Relaxed structures from a DFT study of interstitial H near the interface of amorphous HfO2 on amorphous In2O3

They can include metastable forms and reference structures, such as a clean host or a free molecule. Learned potentials proposed many of the starting structures, and made any amorphous part.

A periodic cell (HHf40In52O158, charge -1), relaxed in r2SCAN:
251
Lattice="11 0 0 0 11 0 0 0 26.2338" pbc="T T T"
O 7.783 3.712 0.022
O 10.892 9.423 0.06
Hf 7.74 8.147 0.213
O 0.052 4.51 0.325
Hf 5.697 5.344 0.323
O 9.538 7.084 0.263
O 5.905 9.441 0.269
In 1.869 5.644 0.533
In 9.867 0.203 0.645
O 3.994 6.329 0.583
O 1.09 0.683 0.651
O 7.746 0.87 0.776
O 2.734 3.604 0.994
O 2.926 9.545 1.284
In 5.723 0.292 1.396
In 0.771 2.874 1.424
In 4.483 8.167 1.44
O 3.769 1.208 1.607
O 6.582 7.201 1.72
O 8.713 9.326 1.683
O 9.922 1.965 1.899
In 10.722 8.255 1.937
In 7.923 2.84 2.056
O 5.634 4.539 2.141
O 1.491 7.141 2.098
In 2.156 0.095 2.518
O 6.096 1.956 2.649
In 4.192 3.016 2.685
O 0.987 4.657 2.896
O 0.243 10.097 3.115
O 8.236 4.645 3.173
O 5.645 10.083 3.229
O 1.374 1.894 3.32
In 7.518 9.092 3.334
O 4.328 7.368 3.44
In 6.444 5.925 3.499
In 10.167 5.29 3.659
O 9.976 7.398 3.748
In 2.387 6.367 3.784
In 10.294 1.371 3.92
O 8.257 1.911 4.073
O 3.494 4.456 4.168
O 2.723 10.492 4.536
In 6.354 0.877 4.558
O 4.341 1.952 4.645
O 7.142 7.543 4.567
In 1.567 3.548 4.676
O 10.421 3.359 4.789
In 4.28 8.977 4.842
O 7.929 10.36 4.934
In 0.835 9.542 5.085
O 2.268 7.976 5.268
In 8.282 3.56 5.438
O 6.395 4.981 5.441
O 1.248 5.537 5.556
O 10.735 0.421 5.701
O 9.234 5.451 5.717
In 8.957 7.478 5.679
In 4.794 3.668 5.81
In 3.229 0.823 6.14
O 5.146 10.654 6.146
O 6.695 2.357 6.178
O 1.851 2.516 6.461
O 10.388 8.836 6.487
O 4.635 7.878 6.642
In 9.016 10.506 6.661
In 2.618 6.675 6.987
In 10.749 4.881 7.053
O 4.17 5.15 7.236
In 6.02 6.297 7.159
O 7.6 7.867 7.223
O 9.637 3.038 7.428
In 0.332 1.545 7.536
O 4.233 2.293 7.464
O 1.897 10.834 7.568
In 6.033 1.317 7.828
In 5.769 9.284 7.863
O 1.574 4.979 8.133
O 7.435 10.735 8.065
O 10.103 6.436 8.328
O 10.147 0.047 8.401
In 2.963 3.552 8.53
O 7.288 5.11 8.588
O 1.712 7.644 8.576
In 0.368 9.2 8.585
O 4.722 10.894 8.952
In 8.285 7.117 9.105
O 5.924 7.581 9.094
In 8.697 3.438 9.325
O 1.519 2.101 9.36
In 2.676 0.271 9.552
O 6.635 2.348 9.559
In 0.727 6.013 9.738
O 9.567 8.823 9.715
O 10.47 4.291 9.934
In 8.655 10.77 10.005
O 4.032 4.115 10.189
In 6.022 4.44 10.154
O 1.359 9.933 10.401
O 9.325 1.77 10.628
In 5.617 0.768 10.785
O 6.699 9.969 10.78
In 0.365 2.842 11.097
In 5.661 7.964 11.124
O 7.91 7.274 11.184
O 3.543 7.417 11.248
O 3.643 1.025 11.275
O 7.822 4.229 11.274
O 1.652 4.742 11.51
O 0.439 7.135 11.453
O 5.717 5.862 11.695
In 9.672 8.254 11.835
In 3.637 5.404 11.943
In 1.966 8.593 11.866
O 8.997 10.271 12.093
In 8.28 2.564 12.415
O 6.694 1.198 12.465
In 7.658 5.821 12.727
O 1.065 1.679 12.778
O 10.212 3.681 12.841
In 3.128 2.164 12.929
In 0.22 5.516 12.976
O 4.436 3.701 13.102
O 5.793 8.684 13.099
In 7.122 10.268 13.194
O 0.206 9.023 13.298
O 9.475 6.772 13.416
O 3.113 9.105 13.531
In 10.258 10.828 13.645
O 9.269 1.601 14.025
O 3.95 6.111 14.12
O 7.205 3.492 14.156
O 1.508 4.093 14.253
O 3.721 1.005 14.541
O 6.653 6.035 14.529
Hf 0.149 2.688 14.559
Hf 4.516 8.104 14.654
O 8.829 9.395 14.674
Hf 5.388 4.328 14.789
O 0.783 6.516 14.772
In 2.248 10.492 14.769
O 6.919 0.365 15.118
O 0.52 0.6 15.167
Hf 10.453 8.018 15.198
Hf 2.432 5.554 15.518
Hf 7.948 2.229 15.619
O 9.675 3.649 15.635
O 6.207 8.49 15.662
O 1.176 8.947 15.732
O 3.578 3.891 15.889
O 3.843 9.805 16.088
Hf 4.946 0.664 16.179
O 5.9 2.636 16.233
O 9.173 6.54 16.215
O 3.375 7.24 16.298
Hf 7.121 6.882 16.411
Hf 8.073 10.059 16.522
O 9.161 0.815 16.598
O 0.897 2.538 16.582
O 5.694 5.399 16.684
O 9.952 9.174 16.977
Hf 9.385 4.778 17.264
Hf 2.35 8.62 17.332
Hf 0.095 0.895 17.435
O 1.79 5.14 17.381
O 3.612 1.246 17.535
O 8.04 3.262 17.466
O 6.298 10.825 17.477
Hf 2.579 3.19 17.637
O 7.554 8.414 17.717
Hf 6.254 4.05 18
O 1.399 10.427 17.97
O 0.782 7.531 18.114
O 7.666 5.673 18.217
O 4.394 3.551 18.51
O 10.618 4.559 18.763
O 1.473 1.747 18.938
O 8.54 10.334 18.871
O 10.04 1.672 19.029
Hf 10.185 8.716 18.993
O 3.231 9.047 19.148
Hf 6.586 9.73 19.133
Hf 2.912 0.212 19.32
Hf 1.235 5.914 19.368
O 5.816 7.938 19.502
O 2.101 3.966 19.61
O 3.213 6.218 19.7
O 4.938 10.849 19.755
O 9.071 7.336 19.862
O 6.135 4.592 20.017
Hf 0.22 3.026 20.125
Hf 7.162 6.481 20.193
O 10.566 10.132 20.376
Hf 8.915 0.663 20.453
Hf 4.063 3.909 20.479
O 3.697 1.871 20.621
O 7.196 1.913 20.553
O 0.477 7.644 20.608
Hf 4.024 7.721 20.571
O 7.081 10.357 21.079
O 0.293 5.058 21.15
O 2.235 10.754 21.162
Hf 5.48 0.986 21.311
O 8.444 5.218 21.275
O 9.608 2.544 21.359
O 5.48 6.62 21.528
Hf 9.903 6.667 21.833
O 1.161 2.623 21.947
Hf 7.485 3.555 21.852
Hf 0.889 9.373 21.891
O 5.364 3.035 22.024
O 3.143 4.775 22.045
O 7.803 7.646 21.965
O 2.813 8.142 22.111
O 9.095 0.252 22.407
O 10.019 8.629 22.693
O 4.407 0.191 22.779
O 0.553 0.197 22.909
Hf 2.362 1.132 22.855
Hf 8.015 9.618 22.917
Hf 1.237 4.515 23.028
O 0.638 6.533 23.233
Hf 10.278 1.8 23.306
O 6.527 4.791 23.269
Hf 6.512 6.812 23.375
O 8.104 2.674 23.498
Hf 4.473 4.381 23.6
O 6.097 8.822 23.573
O 3.229 2.749 23.813
O 10.527 3.846 23.82
O 6.946 0.135 23.93
O 9.176 6.377 23.88
O 1.219 9.022 23.946
O 4.575 6.418 23.971
Hf 2.666 7.294 24.021
H 1.025 1.948 24.269
O 2.458 5.199 24.537
Hf 5.035 10.3 24.509
Hf 10.495 7.895 24.691
O 2.93 0.3 24.822
O 8.603 9.006 24.829
O 3.624 8.827 25.009
O 9.463 1.212 25.087
Hf 7.443 1.709 25.134
In 9.38 4.836 25.357
O 6.883 6.588 25.441
O 4.995 3.845 25.507
O 5.406 1.111 25.623
O 1.362 7.4 25.671
In 3.505 2.154 25.847
Hf 1.89 9.849 25.787

A periodic cell (HHf40In52O158, charge -1), relaxed in r2SCAN:
251
Lattice="11 0 0 0 11 0 0 0 26.2338" pbc="T T T"
Hf 5.369 5.499 0.189
O 9.432 7.074 0.238
Hf 7.694 8.184 0.219
O 5.857 9.537 0.206
O 3.803 6.608 0.532
In 9.758 0.156 0.6
O 0.958 0.546 0.674
O 7.658 0.878 0.731
O 10.734 4.656 0.84
In 1.767 5.785 0.9
In 0.801 2.769 1.139
O 2.779 3.883 1.123
O 2.906 9.751 1.133
In 5.618 0.424 1.342
O 3.696 1.386 1.539
In 4.388 8.367 1.512
O 8.703 9.393 1.661
O 9.903 1.965 1.784
O 6.494 7.488 1.785
In 7.911 2.833 1.969
O 5.516 4.76 2.007
In 10.72 8.45 2.005
O 1.558 7.519 2.196
In 2.135 0.173 2.487
O 6.043 2.103 2.589
In 4.148 3.182 2.686
O 1.188 5.051 2.965
In 10.123 5.253 3.029
O 8.118 4.693 3.067
O 1.361 2.065 3.169
O 0.203 10.234 3.199
O 5.559 10.206 3.165
In 7.404 9.172 3.281
In 6.352 6.041 3.432
O 4.279 7.505 3.491
O 9.893 7.291 3.581
In 10.314 1.471 3.828
In 2.329 6.592 3.93
O 8.255 1.982 3.996
O 3.52 4.565 4.246
In 6.341 1.001 4.512
O 10.386 3.567 4.483
O 7.124 7.613 4.54
O 2.727 10.615 4.489
O 4.367 2.034 4.621
In 1.531 3.714 4.62
In 4.273 9.094 4.911
O 7.85 10.445 4.882
In 0.872 9.738 5.183
In 8.269 3.712 5.257
O 6.363 5.069 5.355
O 2.279 8.152 5.418
In 8.981 7.46 5.543
O 10.669 0.555 5.672
O 1.334 5.647 5.689
In 4.787 3.757 5.815
O 9.119 5.474 5.92
In 3.228 0.944 6.1
O 6.729 2.458 6.152
O 5.13 10.733 6.156
O 1.812 2.579 6.358
O 10.351 8.879 6.401
In 8.98 10.536 6.598
O 4.678 7.93 6.672
In 10.775 5.003 7.063
In 6.108 6.353 7.106
In 2.696 6.736 7.082
O 7.656 7.913 7.181
O 4.255 5.213 7.318
O 9.773 3.102 7.444
In 0.336 1.591 7.517
O 4.226 2.357 7.454
O 1.891 10.891 7.501
In 6.043 1.384 7.79
In 5.792 9.328 7.893
O 7.432 10.785 8.052
O 1.613 5.017 8.205
O 10.149 0.038 8.354
O 10.191 6.557 8.389
In 3.002 3.602 8.574
O 7.334 5.149 8.598
O 1.769 7.718 8.649
In 0.322 9.177 8.575
O 4.726 10.951 8.958
In 8.307 7.159 9.087
O 5.997 7.628 9.119
In 8.731 3.479 9.291
O 1.539 2.128 9.353
In 2.668 0.284 9.53
O 6.656 2.372 9.546
O 9.556 8.858 9.739
In 0.764 6.048 9.782
O 10.451 4.372 10.007
In 8.654 10.8 9.973
In 6.058 4.483 10.144
O 4.079 4.106 10.24
O 1.343 9.966 10.416
O 9.352 1.789 10.61
In 5.611 0.798 10.793
O 6.698 9.986 10.81
In 0.364 2.872 11.074
O 7.933 7.278 11.201
In 5.706 7.976 11.167
O 3.623 1.028 11.297
O 7.84 4.238 11.282
O 3.588 7.41 11.263
O 1.681 4.728 11.543
O 0.477 7.157 11.497
O 5.745 5.866 11.735
In 9.687 8.26 11.843
In 2.016 8.606 11.846
In 3.672 5.394 11.975
O 9.034 10.29 12.067
In 8.287 2.57 12.406
O 6.716 1.192 12.468
O 0.988 1.602 12.742
In 7.685 5.821 12.743
O 10.231 3.666 12.863
In 3.092 2.142 12.969
In 0.233 5.497 12.978
O 4.415 3.674 13.143
O 5.823 8.679 13.185
In 7.186 10.262 13.206
O 0.21 9.058 13.315
In 10.493 10.999 13.328
O 9.504 6.773 13.425
O 3.11 9.067 13.559
O 9.266 1.569 14.009
O 7.195 3.489 14.151
O 3.986 6.081 14.174
O 1.539 4.001 14.266
O 3.651 0.994 14.595
Hf 0.125 2.665 14.606
O 6.723 6.015 14.578
Hf 4.52 8.098 14.719
O 8.735 9.29 14.682
Hf 5.386 4.321 14.807
O 0.79 6.481 14.755
In 2.237 10.418 14.846
O 6.89 0.36 15.133
O 0.504 0.551 15.139
Hf 10.446 8.044 15.141
Hf 2.422 5.522 15.538
Hf 7.93 2.217 15.601
O 9.674 3.649 15.643
O 6.17 8.427 15.841
O 1.2 8.838 15.763
O 3.576 3.862 15.936
O 3.868 9.757 16.088
Hf 4.917 0.625 16.198
O 5.892 2.615 16.244
O 9.237 6.548 16.277
O 3.345 7.198 16.344
Hf 7.151 6.839 16.439
Hf 8.073 10.079 16.479
O 9.127 0.841 16.585
O 0.874 2.446 16.613
O 5.691 5.368 16.703
O 10.044 9.4 16.913
Hf 9.391 4.748 17.287
Hf 0.078 0.75 17.403
O 1.722 5.069 17.378
Hf 2.274 8.511 17.427
O 8.029 3.242 17.462
O 6.247 10.724 17.471
O 3.643 1.171 17.619
Hf 2.554 3.125 17.64
O 7.821 8.374 17.76
O 1.521 10.407 17.893
Hf 6.235 3.999 17.999
O 7.644 5.625 18.242
O 0.648 7.494 18.164
O 4.392 3.441 18.54
O 10.594 4.446 18.79
Hf 9.901 8.625 18.821
O 8.47 10.376 18.821
O 10.072 1.541 19.041
O 1.483 1.663 18.959
Hf 6.558 9.67 19.121
O 3.173 9.032 19.244
Hf 2.913 0.144 19.386
Hf 1.195 5.824 19.389
O 5.823 7.836 19.415
O 2.115 3.885 19.626
O 3.131 6.29 19.563
O 9.062 7.177 19.9
O 4.963 10.736 19.892
Hf 0.224 2.918 20.132
O 6.125 4.473 20.07
Hf 7.136 6.399 20.227
O 10.484 9.87 20.275
Hf 8.932 0.581 20.433
Hf 4.076 3.636 20.506
O 7.196 1.768 20.566
Hf 4.018 7.642 20.571
O 0.519 7.397 20.698
O 3.632 1.681 20.787
O 7.174 10.216 21.054
O 0.278 4.895 21.18
O 1.915 10.704 21.214
O 9.556 2.487 21.333
O 8.427 5.122 21.282
Hf 5.614 0.754 21.542
O 5.487 6.633 21.571
Hf 7.461 3.459 21.801
Hf 0.851 9.057 21.786
O 3.196 4.737 21.921
Hf 9.882 6.518 21.857
O 1.035 2.454 22.014
O 7.806 7.586 21.983
O 5.386 2.841 22.096
O 2.783 7.99 22.123
O 9.303 0.121 22.381
O 10.011 8.512 22.67
O 4.239 10.884 22.712
Hf 2.448 1.018 22.821
Hf 8.03 9.55 22.89
Hf 1.29 4.42 23.024
O 6.491 4.745 23.2
Hf 10.201 1.789 23.302
O 0.562 6.396 23.255
Hf 6.579 6.753 23.431
O 6.756 0.284 23.492
O 8.177 2.701 23.473
Hf 4.449 4.373 23.533
O 3.064 2.776 23.666
O 6.166 8.785 23.653
O 0.766 0.555 23.803
O 9.068 6.28 23.891
O 1.163 8.945 23.894
O 10.701 3.694 24.07
O 4.641 6.369 24.105
Hf 2.639 7.245 24.113
O 2.543 5.162 24.419
Hf 5.009 10.28 24.539
Hf 10.457 7.834 24.72
O 3.086 0.407 24.85
O 8.576 9.028 24.811
O 3.527 8.878 24.948
O 9.323 1.087 25.018
Hf 7.389 1.761 25.088
O 4.926 3.835 25.448
In 9.374 4.838 25.439
O 5.43 1.143 25.521
O 6.847 6.558 25.53
H 1.45 2.639 25.646
Hf 1.792 10.061 25.615
O 1.225 7.172 25.652
In 3.389 2.33 25.824
O 7.832 3.569 26.141
O 10.855 9.364 26.226

A periodic cell (HHf40In52O158, charge -1), relaxed in r2SCAN:
251
Lattice="11 0 0 0 11 0 0 0 26.2338" pbc="T T T"
O 10.934 9.553 0.012
O 9.561 7.17 0.191
Hf 7.705 8.175 0.161
O 5.919 9.489 0.152
O 1.054 1.063 0.304
Hf 5.604 5.499 0.326
O 0.055 4.673 0.355
In 1.894 5.766 0.519
O 3.959 6.525 0.543
In 9.738 0.203 0.641
O 7.696 0.905 0.731
O 2.732 3.706 0.991
O 2.854 9.659 1.15
In 5.718 0.337 1.363
In 0.733 3.05 1.476
O 3.755 1.262 1.583
O 6.519 7.219 1.616
In 4.466 8.321 1.577
O 8.68 9.346 1.62
O 9.899 1.986 1.851
In 10.745 8.313 1.884
In 7.902 2.923 2.056
O 5.609 4.588 2.086
O 1.532 7.224 2.064
In 2.223 0.117 2.558
O 6.085 1.981 2.633
In 4.186 3.07 2.697
O 0.979 4.74 2.921
O 8.261 4.832 2.898
O 5.492 9.925 2.992
O 0.255 10.202 2.965
O 1.361 1.93 3.226
In 7.469 9.186 3.301
In 6.451 5.947 3.476
O 4.315 7.345 3.482
In 10.124 5.362 3.642
In 2.353 6.395 3.795
O 10.094 7.509 3.768
In 10.251 1.442 3.899
O 8.22 2.091 4.083
O 3.482 4.467 4.174
O 7.187 7.585 4.481
O 2.669 10.51 4.54
In 6.335 1.001 4.606
O 4.343 1.962 4.649
In 1.56 3.569 4.677
O 10.421 3.41 4.762
In 4.218 8.966 4.893
O 7.859 10.496 4.857
In 0.736 9.529 4.988
O 2.218 8.01 5.26
O 6.409 4.982 5.417
In 8.296 3.575 5.603
O 1.272 5.556 5.575
O 10.686 0.444 5.65
O 9.221 5.493 5.66
In 8.941 7.524 5.674
In 4.777 3.689 5.832
O 5.096 10.623 6.126
In 3.209 0.816 6.174
O 6.683 2.373 6.27
O 1.836 2.507 6.431
O 10.339 8.899 6.481
In 8.953 10.553 6.64
O 4.577 7.863 6.692
In 10.758 4.944 7.017
In 2.609 6.712 7.009
In 6.001 6.298 7.176
O 7.54 7.88 7.189
O 4.16 5.153 7.258
O 9.63 3.115 7.439
In 0.317 1.571 7.524
O 4.202 2.3 7.486
O 1.861 10.874 7.64
In 6.003 1.359 7.939
In 5.704 9.303 7.894
O 7.387 10.74 8.091
O 1.556 5.01 8.158
O 10.056 6.465 8.288
O 10.093 0.109 8.384
In 2.967 3.598 8.559
O 7.282 5.126 8.609
O 1.68 7.699 8.588
In 0.369 9.293 8.565
O 4.69 10.926 9.039
In 8.25 7.172 9.093
O 5.944 7.618 9.143
O 1.491 2.163 9.372
In 8.7 3.498 9.356
In 2.644 0.34 9.627
O 6.62 2.366 9.666
In 0.673 6.092 9.701
O 9.559 8.854 9.698
O 10.428 4.401 10.031
In 8.615 10.803 9.99
O 4.039 4.174 10.209
In 6.032 4.473 10.196
O 1.308 9.993 10.474
O 9.34 1.807 10.653
In 5.562 0.801 10.903
O 6.664 9.992 10.899
In 0.354 2.892 11.085
O 7.919 7.306 11.204
In 5.674 7.996 11.189
O 7.831 4.264 11.324
O 3.569 7.43 11.273
O 3.581 1.109 11.38
O 0.468 7.149 11.466
O 1.675 4.707 11.571
O 5.731 5.889 11.76
In 9.693 8.273 11.804
In 1.996 8.608 11.859
In 3.649 5.415 11.959
O 9.033 10.291 12.067
In 8.273 2.579 12.431
O 6.715 1.194 12.544
In 7.678 5.861 12.749
O 0.957 1.607 12.752
O 10.225 3.683 12.897
In 0.22 5.511 12.943
In 3.033 2.257 13.043
O 4.453 3.709 13.139
O 5.823 8.662 13.228
In 7.191 10.246 13.213
In 10.518 0.03 13.271
O 0.191 9.063 13.306
O 9.507 6.802 13.419
O 3.109 9.081 13.565
O 9.262 1.569 14.025
O 7.204 3.519 14.181
O 3.981 6.095 14.183
O 1.6 3.94 14.255
O 3.638 1.037 14.62
Hf 0.116 2.67 14.608
O 6.726 6.047 14.59
O 0.783 6.452 14.743
Hf 4.514 8.104 14.726
O 8.696 9.263 14.699
Hf 5.397 4.349 14.805
In 2.232 10.451 14.821
O 0.488 0.56 15.138
Hf 10.436 8.044 15.106
O 6.884 0.37 15.159
Hf 2.425 5.523 15.525
Hf 7.93 2.229 15.608
O 9.684 3.659 15.659
O 1.193 8.845 15.721
O 3.594 3.877 15.948
O 6.137 8.435 15.893
O 3.844 9.777 16.095
Hf 4.921 0.642 16.189
O 5.894 2.625 16.264
O 9.246 6.559 16.283
Hf 7.151 6.858 16.44
O 3.333 7.194 16.353
Hf 8.076 10.099 16.474
O 9.126 0.859 16.595
O 0.887 2.459 16.616
O 5.697 5.386 16.715
O 10.061 9.437 16.89
Hf 9.402 4.763 17.288
Hf 0.078 0.767 17.385
O 1.725 5.073 17.374
Hf 2.271 8.553 17.373
O 8.038 3.257 17.471
O 6.24 10.739 17.485
O 3.669 1.193 17.641
Hf 2.568 3.141 17.642
O 7.861 8.395 17.76
O 1.532 10.448 17.865
Hf 6.236 4.004 17.994
O 0.661 7.511 18.136
O 7.653 5.635 18.239
O 4.395 3.471 18.56
O 10.605 4.474 18.806
Hf 9.909 8.635 18.768
O 8.477 10.407 18.813
O 10.085 1.573 19.036
O 1.497 1.689 18.964
Hf 6.574 9.692 19.112
O 3.145 9.055 19.213
O 5.847 7.845 19.338
Hf 2.921 0.178 19.364
Hf 1.214 5.841 19.361
O 2.124 3.908 19.642
O 3.167 6.255 19.571
O 9.094 7.182 19.879
O 4.956 10.712 19.916
Hf 0.243 2.942 20.13
O 6.147 4.475 20.08
Hf 7.168 6.415 20.184
O 10.517 9.892 20.208
Hf 8.934 0.621 20.409
Hf 4.084 3.689 20.523
Hf 4.051 7.675 20.473
O 7.193 1.804 20.564
O 0.547 7.395 20.662
O 3.677 1.721 20.767
O 7.19 10.256 21.047
O 0.292 4.918 21.207
O 1.916 10.788 21.223
O 9.557 2.525 21.318
O 8.431 5.152 21.286
Hf 5.614 0.786 21.526
O 5.508 6.659 21.488
Hf 0.865 9.103 21.678
Hf 7.447 3.497 21.792
Hf 9.914 6.539 21.819
O 1.077 2.481 22.001
O 3.189 4.724 22.004
O 7.822 7.619 21.951
O 2.821 8.066 22.009
O 5.37 2.862 22.143
O 9.352 0.137 22.347
O 10.039 8.541 22.604
O 4.252 10.948 22.726
Hf 2.448 1.051 22.851
Hf 8.062 9.571 22.856
Hf 1.308 4.446 23.036
O 6.48 4.772 23.19
O 0.659 6.475 23.246
Hf 10.18 1.836 23.272
Hf 6.535 6.791 23.346
O 6.785 0.317 23.499
O 8.18 2.747 23.472
Hf 4.467 4.384 23.616
O 6.204 8.819 23.614
O 1.196 9.094 23.747
O 3.001 2.804 23.831
O 0.785 0.729 23.906
O 9.2 6.327 23.853
O 4.599 6.421 23.94
Hf 2.679 7.296 23.934
O 10.712 3.699 24
O 2.509 5.244 24.521
Hf 5.073 10.306 24.513
Hf 10.502 7.917 24.641
O 3.602 8.864 24.846
O 8.64 9.059 24.773
O 3.128 0.353 24.886
O 9.338 1.14 25.023
Hf 7.419 1.818 25.106
In 9.402 4.862 25.371
O 6.936 6.549 25.396
O 4.989 3.895 25.508
H 0.87 1.201 25.573
O 5.468 1.152 25.557
O 1.382 7.527 25.581
Hf 1.902 9.884 25.59
In 3.525 2.229 25.883
O 7.851 3.632 26.16

A periodic cell (HHf40In52O158, charge -1), relaxed in r2SCAN:
251
Lattice="11 0 0 0 11 0 0 0 26.2338" pbc="T T T"
O 5.866 9.464 0.14
Hf 7.659 8.134 0.209
Hf 5.378 5.603 0.258
O 9.492 7.181 0.26
O 2.408 3.786 0.367
O 1.035 0.84 0.492
In 9.774 0.197 0.621
O 10.772 4.663 0.571
O 3.688 6.536 0.61
O 7.703 0.79 0.67
In 1.541 5.935 0.911
O 2.863 9.816 1.055
In 0.641 2.865 1.19
In 5.712 0.322 1.336
O 3.764 1.468 1.548
O 6.327 7.221 1.589
In 4.301 8.369 1.566
O 8.594 9.329 1.671
O 9.827 1.971 1.833
In 7.907 2.943 2.016
O 5.514 4.603 1.993
In 10.626 8.466 1.971
O 1.508 7.605 2.229
In 2.106 0.229 2.413
O 6.167 1.924 2.634
In 4.338 3.039 2.815
O 1.122 5.007 2.845
O 8.183 4.85 2.864
O 5.417 9.96 2.982
O 1.377 2.119 3.08
O 0.126 10.355 3.056
In 7.364 9.216 3.33
In 6.377 5.961 3.424
In 10.09 5.361 3.498
O 4.246 7.423 3.505
O 10.016 7.47 3.73
In 10.28 1.499 3.866
In 2.311 6.577 3.895
O 8.256 2.157 4.122
O 3.55 4.482 4.178
O 2.652 10.643 4.44
O 7.14 7.576 4.461
O 10.483 3.52 4.601
In 1.603 3.663 4.587
In 6.411 1.052 4.657
O 4.443 1.988 4.693
In 4.192 9.072 4.887
O 7.853 10.506 4.872
In 0.771 9.705 5.048
O 6.413 5.015 5.392
O 2.209 8.167 5.374
In 8.306 3.65 5.606
O 9.264 5.526 5.621
O 1.367 5.619 5.595
In 8.941 7.555 5.617
O 10.662 0.557 5.67
In 4.789 3.742 5.882
In 3.209 0.878 6.146
O 5.088 10.668 6.135
O 6.716 2.431 6.322
O 1.83 2.55 6.339
O 10.333 8.952 6.447
O 4.604 7.909 6.67
In 8.959 10.594 6.65
In 10.804 5.021 6.979
In 6.039 6.351 7.145
In 2.667 6.783 7.063
O 7.576 7.913 7.164
O 4.204 5.209 7.307
O 9.679 3.186 7.398
In 0.335 1.633 7.51
O 4.188 2.339 7.497
O 1.863 10.913 7.6
In 5.711 9.342 7.89
In 5.995 1.396 7.958
O 7.389 10.776 8.091
O 1.582 5.05 8.159
O 10.086 6.498 8.287
O 10.111 0.153 8.384
In 2.982 3.644 8.593
O 7.314 5.153 8.595
O 1.694 7.742 8.622
In 0.368 9.324 8.558
O 4.693 10.955 9.041
In 8.272 7.206 9.076
O 5.973 7.651 9.123
In 8.729 3.534 9.338
O 1.504 2.193 9.356
In 2.65 0.367 9.611
O 6.627 2.393 9.678
In 0.685 6.11 9.706
O 9.569 8.885 9.691
O 10.449 4.418 10.041
In 8.624 10.832 9.99
O 4.069 4.184 10.231
In 6.058 4.504 10.183
O 1.319 10.021 10.465
O 9.349 1.835 10.638
In 5.563 0.829 10.918
O 6.665 10.015 10.894
In 0.365 2.898 11.09
O 7.936 7.327 11.19
O 3.585 7.436 11.249
In 5.686 8.016 11.174
O 7.851 4.286 11.324
O 3.579 1.134 11.375
O 0.481 7.163 11.467
O 1.691 4.719 11.571
O 5.746 5.912 11.748
In 9.707 8.286 11.802
In 2.016 8.62 11.835
In 3.67 5.425 11.971
O 9.045 10.3 12.06
In 8.288 2.596 12.429
O 6.739 1.202 12.544
O 0.959 1.6 12.749
In 7.684 5.887 12.74
O 10.241 3.684 12.901
In 0.229 5.515 12.936
In 3.035 2.261 13.062
O 4.476 3.7 13.137
O 5.839 8.659 13.221
In 7.204 10.248 13.208
In 10.529 0.022 13.276
O 0.21 9.061 13.31
O 9.518 6.805 13.412
O 3.122 9.06 13.555
O 9.277 1.564 14.02
O 7.221 3.495 14.191
O 1.627 3.908 14.246
O 3.984 6.085 14.171
O 3.649 1.008 14.612
Hf 0.128 2.656 14.609
O 6.729 6.025 14.584
Hf 4.529 8.088 14.719
O 8.717 9.255 14.69
Hf 5.418 4.32 14.805
O 0.787 6.421 14.751
In 2.243 10.418 14.821
O 0.506 0.539 15.14
Hf 10.447 8.029 15.111
O 6.899 0.346 15.154
Hf 2.439 5.501 15.523
Hf 7.944 2.198 15.608
O 9.696 3.638 15.662
O 1.211 8.813 15.733
O 3.607 3.852 15.944
O 6.158 8.411 15.882
O 3.859 9.747 16.088
Hf 4.931 0.615 16.185
O 5.906 2.595 16.261
O 9.245 6.536 16.278
Hf 7.157 6.829 16.442
O 3.354 7.168 16.351
Hf 8.084 10.065 16.474
O 9.143 0.822 16.588
O 0.897 2.437 16.616
O 5.708 5.355 16.713
O 10.062 9.383 16.896
Hf 9.403 4.74 17.288
Hf 0.097 0.734 17.377
O 1.748 5.053 17.376
Hf 2.288 8.508 17.39
O 8.048 3.226 17.473
O 6.251 10.703 17.473
O 3.669 1.159 17.625
Hf 2.581 3.111 17.634
O 7.848 8.357 17.768
O 1.538 10.399 17.877
Hf 6.25 3.975 17.994
O 7.654 5.607 18.249
O 0.67 7.479 18.151
O 4.411 3.421 18.553
O 10.619 4.433 18.784
Hf 9.912 8.6 18.788
O 8.484 10.364 18.807
O 10.092 1.527 19.023
O 1.508 1.647 18.956
Hf 6.574 9.648 19.105
O 3.182 9.01 19.225
Hf 2.934 0.128 19.359
Hf 1.22 5.81 19.364
O 5.841 7.812 19.409
O 2.137 3.871 19.63
O 3.161 6.245 19.592
O 9.085 7.149 19.887
O 4.978 10.713 19.886
Hf 0.248 2.898 20.105
O 6.146 4.443 20.08
Hf 7.152 6.372 20.213
O 10.502 9.852 20.244
Hf 8.958 0.562 20.409
Hf 4.098 3.637 20.512
O 7.224 1.758 20.566
Hf 4.033 7.636 20.553
O 0.54 7.377 20.682
O 3.658 1.675 20.789
O 7.196 10.2 21.035
O 0.289 4.878 21.173
O 1.935 10.698 21.195
O 9.598 2.456 21.323
O 8.448 5.095 21.277
Hf 5.643 0.735 21.522
O 5.484 6.598 21.556
Hf 0.855 9.056 21.743
Hf 7.479 3.441 21.801
Hf 9.905 6.503 21.825
O 1.088 2.437 21.984
O 3.212 4.702 21.964
O 7.817 7.554 21.964
O 5.401 2.813 22.123
O 2.794 7.989 22.103
O 9.338 0.086 22.358
O 10.011 8.492 22.637
O 4.27 10.861 22.681
Hf 2.502 1.017 22.775
Hf 8.046 9.524 22.854
Hf 1.309 4.405 22.978
O 6.5 4.728 23.188
O 0.602 6.388 23.239
Hf 10.253 1.746 23.267
Hf 6.566 6.74 23.398
O 6.791 0.266 23.47
O 8.245 2.721 23.478
Hf 4.481 4.358 23.573
O 6.151 8.766 23.574
O 0.835 0.532 23.782
O 3.058 2.766 23.752
O 1.143 8.961 23.842
O 9.126 6.255 23.872
O 10.797 3.605 24.065
O 4.627 6.367 24.116
Hf 2.619 7.245 24.072
O 2.519 5.152 24.446
Hf 5.034 10.215 24.509
Hf 10.431 7.847 24.7
O 3.153 0.385 24.799
O 8.543 8.975 24.778
O 3.504 8.874 24.899
O 9.388 1.06 24.986
Hf 7.457 1.704 25.067
In 9.339 4.731 25.306
O 6.904 6.496 25.445
O 5.49 1.085 25.528
O 4.949 3.89 25.497
Hf 1.768 10.1 25.521
O 1.224 7.299 25.625
H 2.364 4.254 25.693
In 3.63 2.176 25.79
O 7.86 3.482 26.125
O 10.865 9.49 26.229
